Relaxed structures: Sb(0001) on MoN-ended MoN(11−20) (δ-MoN structure)

The metal film is strained to fit the substrate, and the learned potential PET-MAD placed it. DFT then relaxed the substrate's upper half and the film's two nearest planes, with the rest of the film rigid.

The substrate's slab alone (48 Mo and 48 N atoms), relaxed in r2SCAN+rVV10:
96
Lattice="0 -11.2597 0 9.9133 -5.6299 0 0 0 30.8604" pbc="T T F"
N 7.589 -12.597 5.5
N 2.324 -9.783 5.5
N 7.589 -6.967 5.5
N 2.324 -4.153 5.5
Mo 7.417 -14.045 6.699
N 3.948 -12.724 6.704
Mo 2.497 -11.231 6.699
Mo 7.474 -11.222 6.731
N 5.965 -9.908 6.703
Mo 2.439 -8.409 6.731
Mo 7.417 -8.415 6.699
N 3.948 -7.094 6.704
Mo 2.497 -5.601 6.699
Mo 7.474 -5.592 6.731
N 5.965 -4.278 6.703
Mo 2.439 -2.779 6.731
N 8.922 -15.46 6.777
N 8.922 -9.83 6.777
N 0.992 -7.015 6.776
N 0.992 -1.385 6.776
Mo 5.124 -14.155 7.994
Mo 9.874 -14.073 8.04
Mo 0.04 -11.259 8.04
Mo 4.79 -11.34 7.994
Mo 5.124 -8.525 7.994
Mo 9.874 -8.443 8.04
Mo 4.79 -5.71 7.994
Mo 0.04 -5.629 8.04
N 6.64 -12.565 8.051
N 3.274 -9.75 8.051
N 6.64 -6.935 8.051
N 3.274 -4.12 8.051
Mo 7.367 -14.084 9.38
Mo 2.546 -11.269 9.38
Mo 7.367 -8.454 9.38
Mo 2.546 -5.639 9.38
N 4.131 -12.714 9.498
N 9.088 -12.714 9.497
N 0.826 -9.899 9.497
N 5.782 -9.899 9.498
N 4.131 -7.084 9.498
N 9.088 -7.084 9.497
N 0.826 -4.269 9.497
N 5.782 -4.269 9.498
Mo 7.503 -11.269 9.615
Mo 2.41 -8.454 9.615
Mo 7.503 -5.639 9.615
Mo 2.41 -2.824 9.615
N 8.251 -15.348 10.906
Mo 4.99 -14.053 10.922
N 6.616 -12.7 10.906
Mo 4.923 -11.238 10.922
Mo 9.821 -11.218 10.879
N 3.298 -9.884 10.906
N 8.251 -9.719 10.906
Mo 0.093 -8.403 10.879
Mo 4.99 -8.423 10.922
N 6.616 -7.07 10.906
N 1.662 -6.904 10.906
Mo 4.923 -5.608 10.922
Mo 9.821 -5.588 10.879
N 3.298 -4.254 10.906
Mo 0.093 -2.773 10.879
N 1.662 -1.274 10.906
N 4.077 -12.705 12.326
N 9.064 -12.743 12.337
Mo 7.475 -11.243 12.33
N 0.85 -9.928 12.337
N 5.836 -9.89 12.326
Mo 2.438 -8.428 12.331
N 4.077 -7.075 12.326
N 9.064 -7.113 12.337
Mo 7.475 -5.613 12.33
N 0.85 -4.298 12.337
N 5.836 -4.26 12.326
Mo 2.438 -2.798 12.331
Mo 7.398 -14.073 12.537
Mo 2.516 -11.258 12.537
Mo 7.398 -8.443 12.537
Mo 2.516 -5.628 12.537
Mo 9.754 -16.793 13.53
Mo 5.087 -14.006 13.541
Mo 4.827 -11.191 13.541
Mo 9.754 -11.163 13.53
Mo 5.087 -8.376 13.541
Mo 0.16 -8.348 13.53
Mo 4.827 -5.561 13.541
Mo 0.16 -2.719 13.53
N 8.373 -15.401 13.706
N 6.493 -12.583 13.673
N 3.42 -9.768 13.673
N 8.373 -9.771 13.706
N 1.54 -6.956 13.707
N 6.493 -6.953 13.673
N 3.42 -4.138 13.673
N 1.54 -1.326 13.707

The strained film alone (42 Sb atoms), relaxed in r2SCAN+rVV10:
42
Lattice="0 -11.2597 0 9.9133 -5.6299 0 0 0 30.8604" pbc="T T F"
Sb 7.186 -12.648 15.781
Sb 2.938 -11.844 15.781
Sb 5.77 -8.627 15.781
Sb 1.522 -7.823 15.781
Sb 8.603 -5.41 15.781
Sb 4.354 -4.605 15.781
Sb 0.106 -3.801 15.781
Sb 6.71 -15.069 17.306
Sb 9.542 -11.851 17.306
Sb 5.293 -11.047 17.306
Sb 1.045 -10.243 17.306
Sb 8.126 -7.83 17.306
Sb 3.877 -7.026 17.306
Sb 2.461 -3.005 17.306
Sb 9.048 -14.296 19.663
Sb 4.8 -13.492 19.663
Sb 7.632 -10.275 19.663
Sb 3.384 -9.47 19.663
Sb 6.216 -6.253 19.663
Sb 1.968 -5.449 19.663
Sb 0.551 -1.428 19.663
Sb 7.16 -12.687 21.174
Sb 2.912 -11.883 21.174
Sb 5.744 -8.666 21.174
Sb 1.495 -7.862 21.174
Sb 8.576 -5.449 21.174
Sb 4.328 -4.645 21.174
Sb 0.079 -3.84 21.174
Sb 9.521 -11.883 23.445
Sb 5.272 -11.079 23.445
Sb 1.023 -10.275 23.445
Sb 8.104 -7.862 23.445
Sb 3.856 -7.058 23.445
Sb 6.688 -3.84 23.445
Sb 2.44 -3.036 23.445
Sb 9.048 -14.296 24.955
Sb 4.8 -13.492 24.955
Sb 7.632 -10.275 24.955
Sb 3.384 -9.47 24.955
Sb 6.216 -6.253 24.955
Sb 1.968 -5.449 24.955
Sb 0.551 -1.428 24.955
